Relaxed crystal structures

HgInAsSe (P-4m2), relaxed in r2SCAN+rVV10:
{"group": "P-4m2", "cell": {"a": 4.351, "c": 12.138}, "sites": [["Hg", "1a", 0, 0, 0], ["Hg", "1d", 0, 0, 0.5], ["In", "2f", 0.5, 0.5, 0.263], ["As", "2g", 0, 0.5, 0.3774], ["Se", "2g", 0, 0.5, 0.8727]]}

ZnInAsSe (P-4m2), relaxed in r2SCAN+rVV10:
{"group": "P-4m2", "cell": {"a": 4.197, "c": 11.571}, "sites": [["Zn", "1a", 0, 0, 0], ["Zn", "1d", 0, 0, 0.5], ["In", "2f", 0.5, 0.5, 0.2627], ["As", "2g", 0, 0.5, 0.3885], ["Se", "2g", 0, 0.5, 0.8868]]}

Rb2In2As2O (P63/mmc), relaxed in r2SCAN+rVV10:
{"group": "P6_3/mmc", "cell": {"a": 4.498, "c": 21.532}, "sites": [["Rb", "2a", 0, 0, 0], ["Rb", "2b", 0, 0, 0.25], ["In", "4f", "1/3", "2/3", 0.1522], ["As", "4f", "1/3", "2/3", 0.6123], ["O", "2c", "1/3", "2/3", 0.25]]}
